Relaxed structures: Imma Zn2SnO4(001) [spinel (100)] on Ibam Ba2ZnSb2(110)

3 cells of Zn2SnO4(001) on 2 of Ba2ZnSb2(110), with [110] along [1-11]; the film is strained by +2.5% and −3.4% in the plane and +0.5% along its normal. The learned potential PET-MAD placed the film on the substrate, for up to three pairs of terminations. DFT then relaxed up to 6 Å on each side of the interface, with the rest of the substrate held and the rest of the film rigid, and the same atoms of each slab alone.

The interface (32 Ba, 144 O, 32 Sb, 36 Sn and 88 Zn atoms), relaxed in r2SCAN+rVV10:
332
Lattice="3.4842 7.9499 0 -10.4526 7.9499 0 0 0 64" pbc="T T F"
Ba -0.002 1.152 6.783
Ba -3.487 9.102 6.783
Sb -6.969 9.081 7.343
Sb -0.001 9.081 7.343
Ba -3.485 4.507 8.413
Ba -6.969 12.457 8.413
Sb -0.003 3.837 8.755
Sb -3.487 11.787 8.755
Zn -1.806 1.827 9.41
Zn -8.652 9.776 9.41
Zn -5.291 9.777 9.41
Zn -1.683 9.776 9.41
Sb -3.485 7.713 9.949
Sb -6.97 15.663 9.949
Ba -6.969 7.015 10.316
Ba 0 7.015 10.316
Sb -6.969 10.506 11.417
Sb -0.001 10.506 11.417
Ba 0 2.603 12.136
Ba -3.484 10.553 12.136
Ba -3.484 5.77 12.988
Ba -6.968 13.72 12.988
Sb -6.968 5.804 13.745
Sb 0 5.804 13.745
Ba -6.968 9.227 14.745
Ba 0 9.227 14.745
Sb 0 0.645 15.164
Sb -3.484 8.595 15.164
Zn -5.226 6.529 15.773
Zn -1.742 6.529 15.773
Zn 1.742 6.529 15.773
Zn -5.226 14.479 15.773
Sb -3.484 4.463 16.383
Sb -6.968 12.413 16.383
Ba 0 3.832 16.801
Ba -3.484 11.782 16.801
Sb -6.968 7.254 17.802
Sb 0 7.254 17.802
Ba -3.484 7.289 18.558
Ba -6.968 15.239 18.558
Ba -6.968 10.455 19.41
Ba 0 10.455 19.41
Sb 0 2.54 20.168
Sb -3.484 10.49 20.168
Ba -6.968 5.962 21.168
Ba 0 5.962 21.168
Sb -3.484 5.331 21.586
Sb -6.968 13.28 21.586
Zn -1.742 3.265 22.196
Zn -8.71 11.215 22.196
Zn -5.226 11.215 22.196
Zn -1.742 11.215 22.196
Sb -6.968 9.149 22.805
Sb 0 9.149 22.805
Ba 0 0.567 23.224
Ba -3.484 8.517 23.224
Sb 0 3.99 24.224
Sb -3.484 11.94 24.224
Ba -3.484 4.024 24.981
Ba -6.968 11.974 24.981
Ba -6.968 7.191 25.833
Ba 0 7.191 25.833
Sb -7.005 15.102 26.573
Sb -3.427 7.118 26.689
Ba -3.479 10.631 27.496
Ba -0.038 2.725 27.696
Sb -6.998 10.019 27.984
Sb 0.017 10.008 27.958
Zn 1.704 7.697 28.636
Zn -8.754 7.937 28.584
Zn -1.697 8.01 28.64
Zn -5.319 8.014 28.671
Sb -7.008 5.878 29.054
Sb 0.109 5.736 29.813
Ba -3.546 5.409 30.011
Ba -6.832 12.977 30.104
Sb -0.069 0.667 30.377
Sb -3.511 8.889 30.397
Ba 0.029 8.95 31.332
Zn -6.695 5.254 31.431
Ba -7.297 8.966 31.775
O -4.947 5.411 32.319
Zn 1.058 5.645 32.346
O -6.561 11.473 32.775
Zn -3.106 8.319 32.907
Zn 0.012 0.168 32.983
Zn -4.71 3.643 32.979
O -3.952 12.59 33.065
O -1.349 7.429 33.155
O -9.374 9.981 33.164
Zn -4.679 10.789 33.205
O 2.692 6.149 33.349
O -8.553 7.231 33.337
O 1.607 8.946 33.281
Zn -0.746 2.648 33.4
O -2.807 3.818 33.354
Zn -1.955 5.649 33.387
O -5.041 8.846 33.369
O -2.374 10.165 33.393
Zn -5.811 13.264 33.365
O -0.181 4.691 33.486
Zn -6 5.524 34.139
Zn -8.001 10.924 34.125
Zn 0.158 8.161 34.337
O -5.032 4.128 35.291
Sn -8.335 7.551 35.323
O -7.322 9.396 35.331
Sn -2.99 3.557 35.437
O -6.298 6.919 35.381
O -10.335 8.079 35.413
O -3.298 8.24 35.428
Sn -5.311 8.785 35.373
Sn -2.472 10.14 35.436
O -4.47 10.741 35.383
O -5.729 13.517 35.419
Sn -7.71 14.161 35.434
O -1.014 2.939 35.488
Sn -0.1 4.806 35.519
O -2.11 5.454 35.467
O 0.728 6.724 35.518
O -0.434 9.641 35.493
O -8.541 12.23 35.498
Zn -0.407 1.5 36.732
Zn -2.749 6.867 36.732
Zn -5.077 12.134 36.693
O -8.201 7.562 37.376
O -5.439 8.773 37.412
O -3.142 3.526 37.459
O -0.031 4.895 37.527
O 2.682 6.144 37.476
Zn -7.386 9.491 37.546
O -2.378 10.246 37.457
Zn -5.074 4.215 37.601
Zn 0.745 6.842 37.643
Zn -6.273 6.862 37.585
Zn -0.428 9.524 37.623
Zn -8.517 12.156 37.631
O -4.307 6.143 37.73
O -1.204 7.574 37.743
O 1.51 8.796 37.743
O -9.323 10.2 37.733
O -6.596 11.417 37.738
O -3.534 12.864 37.725
Zn -1.587 4.199 38.499
Zn -3.91 9.498 38.499
Zn -6.233 14.798 38.499
O -0.986 2.792 39.781
O -5.092 4.278 39.754
O -2.188 5.603 39.78
Sn -4.2 6.185 39.767
O -6.212 6.767 39.753
O 0.715 6.928 39.754
Sn -1.297 7.51 39.766
O -3.308 8.092 39.781
O -10.318 8.253 39.78
Sn 1.607 8.835 39.767
O -0.405 9.417 39.753
O -7.415 9.578 39.754
Sn -9.427 10.16 39.766
O -4.511 10.903 39.78
Sn -6.523 11.485 39.767
O -8.534 12.067 39.753
Sn -3.62 12.81 39.766
O -5.631 13.392 39.781
Zn 1.317 5.523 41.036
Zn -6.813 8.173 41.036
Zn -1.006 10.823 41.036
O 0.942 2.163 41.803
O -4.113 6.228 41.803
O -1.381 7.463 41.803
O 1.694 8.878 41.803
O -6.436 11.528 41.803
O -3.704 12.763 41.803
Zn -1.004 2.869 41.946
Zn -2.166 5.52 41.942
Zn -10.295 8.17 41.942
Zn -3.327 8.169 41.946
Zn -4.488 10.82 41.942
Zn -5.65 13.469 41.946
O -2.952 3.578 42.084
O -0.22 4.812 42.084
O -8.349 7.462 42.084
O -5.275 8.878 42.084
O -2.542 10.112 42.084
O -7.597 14.178 42.084
Zn -5.652 5.524 42.852
Zn 0.155 8.174 42.852
Zn -7.975 10.823 42.852
O -1.027 2.953 44.107
Sn -3.039 3.535 44.119
O -5.051 4.117 44.134
Sn -0.136 4.86 44.12
O -2.147 5.442 44.106
O 0.757 6.767 44.134
O -6.253 6.928 44.133
Sn -8.265 7.51 44.12
O -10.277 8.092 44.106
O -3.35 8.253 44.107
Sn -5.362 8.835 44.119
O -7.373 9.417 44.134
O -0.446 9.578 44.133
Sn -2.458 10.16 44.12
O -4.469 10.742 44.106
O -8.576 12.228 44.133
O -5.672 13.553 44.107
Sn -7.685 14.135 44.119
Zn -0.425 1.548 45.389
Zn -2.748 6.848 45.389
Zn -5.071 12.148 45.389
O -3.123 3.488 46.156
O -0.048 4.903 46.155
O 2.684 6.138 46.156
O -8.178 7.553 46.155
O -5.446 8.788 46.156
O -2.371 10.203 46.155
Zn -5.069 4.194 46.299
Zn -6.231 6.845 46.294
Zn 0.738 6.845 46.299
Zn -7.392 9.494 46.299
Zn -0.423 9.495 46.294
Zn -8.553 12.145 46.294
O -4.285 6.137 46.437
O -1.21 7.553 46.437
O 1.523 8.787 46.437
O -9.339 10.203 46.437
O -6.607 11.437 46.437
O -3.532 12.852 46.437
Zn -1.587 4.199 47.205
Zn -3.91 9.498 47.205
Zn -6.233 14.798 47.205
O -0.986 2.792 48.487
O -5.092 4.278 48.46
O -2.188 5.603 48.486
Sn -4.2 6.185 48.473
O -6.212 6.767 48.459
O 0.715 6.928 48.46
Sn -1.297 7.51 48.472
O -3.308 8.092 48.487
O -10.318 8.253 48.486
Sn 1.607 8.835 48.473
O -0.405 9.417 48.459
O -7.415 9.578 48.46
Sn -9.427 10.16 48.472
O -4.511 10.903 48.486
Sn -6.523 11.485 48.473
O -8.534 12.067 48.459
Sn -3.62 12.81 48.472
O -5.631 13.392 48.487
Zn 1.317 5.523 49.741
Zn -6.813 8.173 49.741
Zn -1.006 10.823 49.741
O 0.942 2.163 50.508
O -4.113 6.228 50.508
O -1.381 7.463 50.508
O 1.694 8.878 50.508
O -6.436 11.528 50.508
O -3.704 12.763 50.508
Zn -2.166 5.52 50.647
Zn -10.295 8.17 50.647
Zn -4.488 10.82 50.647
Zn -1.004 2.869 50.652
Zn -3.327 8.169 50.652
Zn -5.65 13.469 50.652
O -2.952 3.578 50.79
O -0.22 4.812 50.789
O -8.349 7.462 50.789
O -5.275 8.878 50.79
O -2.542 10.112 50.789
O -7.597 14.178 50.79
Zn -5.652 5.524 51.558
Zn 0.155 8.174 51.558
Zn -7.975 10.823 51.558
O -1.028 2.959 52.779
Sn -3.039 3.535 52.826
O -5.05 4.111 52.84
O 1.876 4.282 52.84
Sn -0.135 4.86 52.826
O -2.146 5.434 52.778
O 0.757 6.761 52.84
O -6.254 6.932 52.84
Sn -8.265 7.51 52.826
O -10.276 8.084 52.778
O -3.351 8.259 52.779
Sn -5.362 8.835 52.826
O -7.372 9.411 52.84
O -0.447 9.582 52.84
Sn -2.458 10.159 52.826
O -4.469 10.734 52.778
O -5.674 13.559 52.779
Sn -7.685 14.135 52.826
Zn -0.425 1.547 54.025
Zn -2.748 6.847 54.025
Zn -5.071 12.147 54.025
O -3.107 3.495 54.872
O -0.069 4.898 54.871
O -8.198 7.548 54.871
O -5.43 8.795 54.872
O -2.391 10.197 54.871
O -7.753 14.095 54.872
Zn -5.06 4.176 55.012
O -4.284 6.139 55.022
Zn 0.747 6.826 55.012
Zn -6.244 6.867 55.01
O -1.213 7.555 55.023
O 1.523 8.789 55.022
Zn -7.383 9.476 55.012
Zn -0.437 9.517 55.01
O -9.342 10.205 55.023
O -6.607 11.439 55.022
Zn -8.567 12.167 55.01
O -3.535 12.855 55.023
Zn -1.589 4.197 55.99
Zn -3.911 9.496 55.99
Zn -6.234 14.796 55.99
Sn -4.2 6.187 57.029
Sn -1.298 7.508 57.03
Sn 1.607 8.837 57.029
Sn -9.428 10.158 57.03
Sn -6.523 11.487 57.029
Sn -3.621 12.808 57.03
O 0.113 0.352 57.227
O -0.966 2.743 57.23
O -5.113 4.335 57.154
O -2.21 5.652 57.227
O -6.192 6.71 57.155
O 0.694 6.985 57.154
O -3.288 8.043 57.23
O -0.385 9.36 57.155
O -7.436 9.635 57.154
O -4.533 10.952 57.227
O -8.515 12.01 57.155
O -5.611 13.343 57.23

The strained slab of Imma Zn2SnO4(001) [spinel (100)] alone (144 O, 36 Sn and 72 Zn atoms), relaxed in r2SCAN+rVV10:
252
Lattice="3.4842 7.9499 0 -10.4526 7.9499 0 0 0 38.4" pbc="T T F"
Zn 1.747 4.863 7.01
O -4.823 6.437 7.023
Zn -6.378 7.519 7.011
O 0.981 9.072 7.011
Zn -0.576 10.151 7.02
O -7.154 11.732 7.014
O 0.681 2.011 7.207
O -1.641 7.299 7.19
O -3.959 12.613 7.212
Zn -1.994 5.486 7.323
Zn -10.108 8.142 7.325
Zn -4.297 10.795 7.332
Zn -1.139 2.479 7.476
O -2.846 3.765 7.523
O -0.075 4.808 7.518
O -8.201 7.455 7.519
Zn -3.452 7.799 7.47
O -5.167 9.08 7.523
O -2.399 10.084 7.522
Zn -5.783 13.081 7.474
O -7.489 14.375 7.521
Zn -0.007 7.853 8.138
Zn -5.819 5.239 8.174
Zn -8.144 10.53 8.165
O -1.047 2.923 9.568
Sn -3.033 3.586 9.592
O -5.061 4.098 9.573
Sn -0.109 4.803 9.57
O -2.102 5.445 9.582
O 0.746 6.75 9.569
O -6.226 6.952 9.556
Sn -8.238 7.454 9.571
O -10.229 8.096 9.584
O -3.37 8.222 9.57
Sn -5.354 8.889 9.591
O -7.382 9.401 9.573
O -0.418 9.603 9.555
Sn -2.429 10.1 9.576
O -4.42 10.745 9.589
O -8.55 12.252 9.554
O -5.694 13.524 9.566
Sn -7.678 14.189 9.589
Zn -0.413 1.535 10.857
Zn -2.737 6.833 10.857
Zn -5.059 12.137 10.857
O -3.129 3.502 11.615
O -0.036 4.885 11.603
O 2.677 6.152 11.612
O -8.166 7.535 11.604
O -5.452 8.802 11.614
O -2.356 10.184 11.608
Zn -6.208 6.844 11.72
Zn -0.398 9.492 11.719
Zn -8.53 12.144 11.718
Zn -5.08 4.179 11.753
Zn 0.727 6.829 11.751
Zn -7.403 9.48 11.751
O -4.282 6.134 11.883
O -1.199 7.554 11.881
O 1.527 8.784 11.883
O -9.329 10.205 11.881
O -6.604 11.435 11.883
O -3.522 12.855 11.882
Zn -1.584 4.206 12.645
Zn -3.907 9.506 12.645
Zn -6.23 14.806 12.645
O -0.983 2.8 13.927
O -5.089 4.285 13.9
O -2.185 5.61 13.926
Sn -4.197 6.193 13.913
O -6.208 6.774 13.899
O 0.718 6.935 13.9
Sn -1.294 7.518 13.912
O -3.305 8.099 13.927
O -10.315 8.26 13.926
Sn 1.61 8.842 13.913
O -0.401 9.424 13.899
O -7.411 9.585 13.9
Sn -9.424 10.168 13.912
O -4.508 10.91 13.926
Sn -6.52 11.492 13.913
O -8.531 12.074 13.899
Sn -3.617 12.818 13.912
O -5.628 13.399 13.927
Zn 1.32 5.531 15.181
Zn -6.809 8.181 15.181
Zn -1.002 10.831 15.181
O 0.945 2.171 15.948
O -4.11 6.235 15.948
O -1.378 7.471 15.948
O 1.697 8.885 15.948
O -6.432 11.535 15.948
O -3.701 12.771 15.948
Zn -1.001 2.877 16.092
Zn -2.162 5.527 16.087
Zn -10.292 8.177 16.087
Zn -3.324 8.177 16.092
Zn -4.485 10.827 16.087
Zn -5.647 13.477 16.092
O -2.949 3.585 16.23
O -0.216 4.82 16.23
O -8.346 7.47 16.23
O -5.271 8.885 16.23
O -2.539 10.12 16.23
O -7.594 14.185 16.23
Zn -5.649 5.531 16.998
Zn 0.158 8.181 16.998
Zn -7.972 10.831 16.998
O -1.024 2.961 18.253
Sn -3.036 3.543 18.265
O -5.047 4.124 18.28
Sn -0.132 4.868 18.266
O -2.144 5.449 18.252
O 0.76 6.774 18.28
O -6.25 6.935 18.279
Sn -8.262 7.518 18.266
O -10.273 8.099 18.252
O -3.347 8.26 18.253
Sn -5.359 8.843 18.265
O -7.37 9.424 18.28
O -0.443 9.585 18.279
Sn -2.455 10.168 18.266
O -4.466 10.749 18.252
O -8.573 12.235 18.279
O -5.669 13.56 18.253
Sn -7.682 14.143 18.265
Zn -0.422 1.556 19.534
Zn -2.745 6.856 19.534
Zn -5.067 12.155 19.534
O -3.12 3.496 20.301
O -0.045 4.91 20.301
O 2.687 6.146 20.301
O -8.175 7.56 20.301
O -5.443 8.796 20.301
O -2.367 10.21 20.301
Zn -5.066 4.202 20.445
Zn -6.227 6.852 20.44
Zn 0.741 6.852 20.445
Zn -7.389 9.502 20.445
Zn -0.42 9.502 20.44
Zn -8.55 12.152 20.44
O -4.281 6.145 20.582
O -1.207 7.56 20.582
O 1.526 8.795 20.582
O -9.336 10.21 20.582
O -6.604 11.445 20.582
O -3.529 12.86 20.582
Zn -1.584 4.206 21.351
Zn -3.907 9.506 21.351
Zn -6.23 14.806 21.351
O -0.983 2.8 22.633
O -5.089 4.285 22.606
O -2.185 5.61 22.631
Sn -4.197 6.193 22.619
O -6.208 6.774 22.604
O 0.718 6.935 22.606
Sn -1.294 7.518 22.618
O -3.305 8.099 22.633
O -10.315 8.26 22.631
Sn 1.61 8.842 22.619
O -0.401 9.424 22.604
O -7.411 9.585 22.606
Sn -9.424 10.168 22.618
O -4.508 10.91 22.631
Sn -6.52 11.492 22.619
O -8.531 12.074 22.604
Sn -3.617 12.818 22.618
O -5.628 13.399 22.633
Zn 1.32 5.531 23.887
Zn -6.809 8.181 23.887
Zn -1.002 10.831 23.887
O 0.945 2.171 24.654
O -4.11 6.235 24.654
O -1.378 7.471 24.654
O 1.697 8.885 24.654
O -6.432 11.535 24.654
O -3.701 12.771 24.654
Zn -1.001 2.877 24.798
Zn -2.162 5.527 24.793
Zn -10.292 8.177 24.793
Zn -3.324 8.177 24.798
Zn -4.485 10.827 24.793
Zn -5.647 13.477 24.798
O -2.949 3.585 24.935
O -0.216 4.82 24.935
O -8.346 7.47 24.935
O -5.271 8.885 24.935
O -2.539 10.12 24.935
O -7.594 14.185 24.935
Zn -5.649 5.531 25.703
Zn 0.158 8.181 25.703
Zn -7.972 10.831 25.703
O -1.025 2.967 26.925
O -2.143 5.442 26.923
O -10.272 8.092 26.923
O -3.348 8.267 26.925
O -4.465 10.742 26.923
O -5.67 13.567 26.925
Sn -3.036 3.542 26.972
O -5.046 4.118 26.985
O 1.879 4.29 26.986
Sn -0.132 4.867 26.971
O 0.76 6.768 26.985
O -6.251 6.94 26.986
Sn -8.262 7.517 26.971
Sn -5.359 8.842 26.972
O -7.369 9.418 26.985
O -0.444 9.59 26.986
Sn -2.455 10.167 26.971
Sn -7.681 14.142 26.972
Zn -0.422 1.554 28.171
Zn -2.745 6.854 28.171
Zn -5.067 12.154 28.171
O -3.104 3.503 29.017
O -0.065 4.905 29.017
O -8.195 7.555 29.017
O -5.427 8.803 29.017
O -2.388 10.205 29.017
O -7.75 14.103 29.017
Zn -5.057 4.183 29.158
O -4.281 6.147 29.168
Zn 0.75 6.833 29.158
Zn -6.241 6.875 29.156
O -1.21 7.562 29.169
O 1.526 8.797 29.168
Zn -7.38 9.483 29.158
Zn -0.434 9.525 29.156
O -9.339 10.213 29.169
O -6.604 11.447 29.168
Zn -8.564 12.175 29.156
O -3.532 12.862 29.169
Zn -1.585 4.204 30.135
Zn -3.908 9.504 30.135
Zn -6.231 14.804 30.135
Sn -4.197 6.195 31.175
Sn -1.295 7.516 31.176
Sn 1.61 8.845 31.175
Sn -9.425 10.166 31.176
Sn -6.52 11.495 31.175
Sn -3.618 12.816 31.176
O -5.11 4.343 31.3
O -6.189 6.718 31.301
O 0.697 6.993 31.3
O -0.382 9.368 31.301
O -7.433 9.643 31.3
O -8.512 12.018 31.301
O 0.116 0.36 31.372
O -0.962 2.751 31.376
O -2.207 5.66 31.372
O -3.285 8.051 31.376
O -4.529 10.96 31.372
O -5.608 13.351 31.376

The interface (32 Ba, 144 O, 32 Sb, 36 Sn and 88 Zn atoms), relaxed in r2SCAN+rVV10:
332
Lattice="3.4842 7.9499 0 -10.4526 7.9499 0 0 0 64" pbc="T T F"
Ba -0.002 1.152 6.647
Ba -3.487 9.102 6.647
Sb -6.969 9.081 7.208
Sb -0.001 9.081 7.208
Ba -3.485 4.507 8.278
Ba -6.969 12.457 8.278
Sb -0.003 3.837 8.62
Sb -3.487 11.787 8.62
Zn -1.806 1.827 9.275
Zn -8.652 9.776 9.275
Zn -5.291 9.777 9.275
Zn -1.683 9.776 9.275
Sb -3.485 7.713 9.814
Sb -6.97 15.663 9.814
Ba -6.969 7.015 10.18
Ba 0 7.015 10.18
Sb -6.969 10.506 11.282
Sb -0.001 10.506 11.282
Ba 0 2.603 12.001
Ba -3.484 10.553 12.001
Ba -3.484 5.77 12.853
Ba -6.968 13.72 12.853
Sb -6.968 5.804 13.61
Sb 0 5.804 13.61
Ba -6.968 9.227 14.61
Ba 0 9.227 14.61
Sb 0 0.645 15.028
Sb -3.484 8.595 15.028
Zn -5.226 6.529 15.638
Zn -1.742 6.529 15.638
Zn 1.742 6.529 15.638
Zn -5.226 14.479 15.638
Sb -3.484 4.463 16.248
Sb -6.968 12.413 16.248
Ba 0 3.832 16.666
Ba -3.484 11.782 16.666
Sb -6.968 7.254 17.666
Sb 0 7.254 17.666
Ba -3.484 7.289 18.424
Ba -6.968 15.239 18.424
Ba -6.968 10.455 19.275
Ba 0 10.455 19.275
Sb 0 2.54 20.032
Sb -3.484 10.49 20.032
Ba -6.968 5.962 21.033
Ba 0 5.962 21.033
Sb -3.484 5.331 21.451
Sb -6.968 13.28 21.451
Zn -1.742 3.265 22.061
Zn -8.71 11.215 22.061
Zn -5.226 11.215 22.061
Zn -1.742 11.215 22.061
Sb -6.968 9.149 22.67
Sb 0 9.149 22.67
Ba 0 0.567 23.089
Ba -3.484 8.517 23.089
Sb 0 3.99 24.089
Sb -3.484 11.94 24.089
Ba -3.484 4.024 24.846
Ba -6.968 11.974 24.846
Ba -6.968 7.191 25.698
Ba 0 7.191 25.698
Sb -7.05 15.144 26.495
Sb -3.357 7.099 26.659
Ba -3.551 10.484 27.373
Ba 0.047 2.627 27.581
Sb -7.032 9.964 27.834
Sb 0.033 9.925 27.866
Zn -8.598 7.645 28.528
Zn 1.745 7.572 28.648
Zn -5.478 7.912 28.559
Zn -1.588 7.897 28.629
Sb -6.93 5.571 28.686
Ba -3.512 5.056 29.437
Sb -0.023 5.871 29.882
Sb 0.115 0.529 30.286
Sb -3.685 8.639 30.391
Ba -6.968 12.618 30.736
Ba -0.193 9.187 31.363
Ba -6.315 6.683 31.696
O -3.356 3.655 32.252
Sn -4.506 10.256 32.822
O -6.552 10.964 32.756
Sn 0.629 6.299 32.96
O -3.626 12.383 32.983
O -7.785 13.814 32.995
Sn -6.949 15.814 32.982
O -0.413 4.514 33.118
Sn -2.311 5.261 33.117
O -1.389 7.076 33.067
O 1.412 8.261 33.11
O -2.301 9.909 33.104
O -4.355 5.769 33.238
O -8.342 7.327 33.179
O -5.699 8.549 33.254
O -9.522 9.782 33.257
Sn -1.699 11.809 33.291
Sn -7.61 9.309 33.377
Zn 0.272 3.23 34.439
Zn -1.939 8.438 34.417
Zn -4.349 13.749 34.415
O -4.597 10.421 34.933
O 0.694 6.426 35.041
O -2.395 5.064 35.132
Zn -7.787 13.73 35.147
O -7.021 15.674 35.056
Zn 1.469 8.386 35.19
O -5.031 3.856 35.273
Zn -4.305 5.864 35.318
Zn -5.436 8.48 35.275
Zn -6.475 11.117 35.333
O -1.254 2.438 35.437
O -6.268 6.501 35.43
O -3.496 7.768 35.434
O -0.412 9.19 35.435
O -7.383 9.253 35.356
O -8.52 11.806 35.403
O -5.839 13.032 35.421
Zn -3.132 3.213 35.487
Zn -0.777 5.774 36.153
Zn -9.021 8.426 36.173
Zn -3.189 11.064 36.186
O -4.316 5.883 37.444
O -1.406 7.182 37.449
O -5.425 8.369 37.43
O 1.495 8.501 37.429
O -6.606 11.193 37.448
Sn -8.638 11.759 37.436
O -7.766 13.669 37.431
Sn -1.086 2.443 37.466
O -3.104 3.042 37.506
O -0.21 4.368 37.451
Sn -6.34 6.465 37.456
O -8.355 7.047 37.467
Sn -3.419 7.783 37.467
Sn -0.509 9.076 37.464
O -2.529 9.682 37.468
O -9.54 9.846 37.47
O -3.752 12.502 37.457
Sn -5.767 13.113 37.468
Zn -3.712 4.469 38.721
Zn 2.095 7.119 38.721
Zn -6.035 9.769 38.721
O -1.012 2.523 39.487
O -6.411 6.409 39.487
O -3.335 7.823 39.487
O -0.604 9.059 39.487
O -8.733 11.709 39.487
O -5.658 13.123 39.487
Zn -0.227 4.465 39.631
Zn -8.357 7.115 39.631
Zn -1.388 7.115 39.626
Zn -9.518 9.765 39.626
Zn -2.55 9.765 39.631
Zn -3.711 12.415 39.626
O -2.174 5.173 39.769
O 0.558 6.408 39.769
O -7.572 9.058 39.769
O -4.497 10.473 39.769
O -1.765 11.708 39.769
O -6.82 15.773 39.769
Zn -4.875 7.119 40.537
Zn 0.932 9.769 40.537
Zn -7.198 12.419 40.537
O -3.153 3.223 41.818
O -0.249 4.548 41.792
Sn -2.262 5.131 41.804
O -4.273 5.713 41.819
Sn 0.642 6.456 41.805
O -1.369 7.037 41.791
O -8.379 7.198 41.792
O 1.534 8.362 41.819
O -5.476 8.523 41.818
Sn -7.488 9.106 41.805
O -9.499 9.687 41.791
O -2.572 9.848 41.792
Sn -4.584 10.431 41.804
O -6.596 11.012 41.819
Sn -1.681 11.755 41.805
O -3.692 12.337 41.791
O -7.798 13.823 41.818
Sn -6.907 15.731 41.804
Zn 0.353 3.144 43.073
Zn -1.97 8.444 43.073
Zn -4.293 13.743 43.073
O -2.346 5.084 43.84
O 0.73 6.498 43.84
O -7.4 9.148 43.84
O -4.669 10.384 43.84
O -1.593 11.798 43.84
O -6.991 15.684 43.84
Zn -3.13 3.14 43.979
Zn -4.292 5.79 43.984
Zn -5.453 8.44 43.979
Zn 1.515 8.44 43.984
Zn -6.615 11.09 43.984
Zn -7.776 13.74 43.979
O -1.184 2.433 44.121
O -6.239 6.498 44.121
O -3.507 7.733 44.121
O -0.432 9.148 44.121
O -8.562 11.798 44.121
O -5.83 13.033 44.121
Zn -0.81 5.794 44.89
Zn -8.94 8.444 44.89
Zn -3.133 11.094 44.89
O -3.111 3.062 46.144
O -4.314 5.873 46.145
O -5.434 8.362 46.144
O 1.493 8.523 46.145
O -6.637 11.173 46.145
O -7.757 13.662 46.144
Sn -1.1 2.481 46.157
O -0.208 4.388 46.172
Sn -6.327 6.456 46.157
O -8.338 7.037 46.172
O -1.411 7.198 46.171
Sn -3.423 7.781 46.157
Sn -0.52 9.106 46.157
O -2.531 9.687 46.172
O -9.54 9.848 46.171
Sn -8.649 11.756 46.157
O -3.733 12.498 46.171
Sn -5.746 13.081 46.157
Zn -3.712 4.469 47.426
Zn 2.095 7.119 47.426
Zn -6.035 9.769 47.426
O -1.012 2.523 48.193
O -6.411 6.409 48.193
O -3.335 7.823 48.193
O -0.604 9.059 48.193
O -8.733 11.709 48.193
O -5.658 13.123 48.193
Zn -0.227 4.465 48.337
Zn -8.357 7.115 48.337
Zn -1.388 7.115 48.332
Zn -9.518 9.765 48.332
Zn -2.55 9.765 48.337
Zn -3.711 12.415 48.332
O -2.174 5.173 48.474
O 0.558 6.408 48.474
O -7.572 9.058 48.474
O -4.497 10.473 48.474
O -1.765 11.708 48.474
O -6.82 15.773 48.474
Zn -4.875 7.119 49.243
Zn 0.932 9.769 49.243
Zn -7.198 12.419 49.243
O -3.153 3.223 50.523
O -0.249 4.548 50.498
Sn -2.262 5.131 50.51
O -4.273 5.713 50.525
Sn 0.642 6.456 50.51
O -1.369 7.037 50.496
O -8.379 7.198 50.498
O 1.534 8.362 50.525
O -5.476 8.523 50.523
Sn -7.488 9.106 50.51
O -9.499 9.687 50.496
O -2.572 9.848 50.498
Sn -4.584 10.431 50.51
O -6.596 11.012 50.525
Sn -1.681 11.755 50.51
O -3.692 12.337 50.496
O -7.798 13.823 50.523
Sn -6.907 15.731 50.51
Zn 0.353 3.144 51.779
Zn -1.97 8.444 51.779
Zn -4.293 13.743 51.779
O -2.346 5.084 52.546
O 0.73 6.498 52.546
O -7.4 9.148 52.546
O -4.669 10.384 52.546
O -1.593 11.798 52.546
O -6.991 15.684 52.546
Zn -3.13 3.14 52.685
Zn -4.292 5.79 52.69
Zn -5.453 8.44 52.685
Zn 1.515 8.44 52.69
Zn -6.615 11.09 52.69
Zn -7.776 13.74 52.685
O -1.192 2.429 52.794
O -6.231 6.503 52.794
O -3.515 7.729 52.794
O -0.424 9.153 52.794
O -8.554 11.803 52.794
O -5.838 13.029 52.794
Zn -0.809 5.793 53.569
Zn -8.939 8.443 53.569
Zn -3.132 11.093 53.569
Sn -1.083 2.487 54.824
O -0.206 4.374 54.826
Sn -6.345 6.446 54.825
O -8.335 7.024 54.826
O -1.415 7.209 54.826
Sn -3.406 7.787 54.824
Sn -0.538 9.096 54.825
O -2.528 9.674 54.826
O -9.544 9.859 54.826
Sn -8.668 11.746 54.825
O -3.737 12.509 54.826
Sn -5.729 13.087 54.824
O -3.101 3.034 54.886
O -4.327 5.899 54.887
O -5.424 8.334 54.886
O 1.48 8.549 54.887
O -6.649 11.199 54.887
O -7.747 13.634 54.886
Zn -3.712 4.466 56.292
Zn 2.095 7.116 56.292
Zn -6.034 9.766 56.292
O -0.934 2.566 56.925
O -6.488 6.367 56.927
O -3.257 7.866 56.925
O -0.681 9.017 56.927
O -8.811 11.667 56.927
O -5.58 13.166 56.925
Zn -0.3 4.62 56.991
Zn -1.318 6.962 56.989
Zn -8.43 7.27 56.991
Zn -9.448 9.612 56.989
Zn -2.622 9.92 56.991
Zn -3.641 12.262 56.989
O -2.162 5.196 57.138
O 0.542 6.387 57.134
O -10.291 7.846 57.138
O -7.588 9.037 57.134
O -4.484 10.496 57.138
O -1.781 11.687 57.134
Zn -4.871 7.112 57.353
Zn 0.936 9.762 57.353
Zn -7.194 12.412 57.353
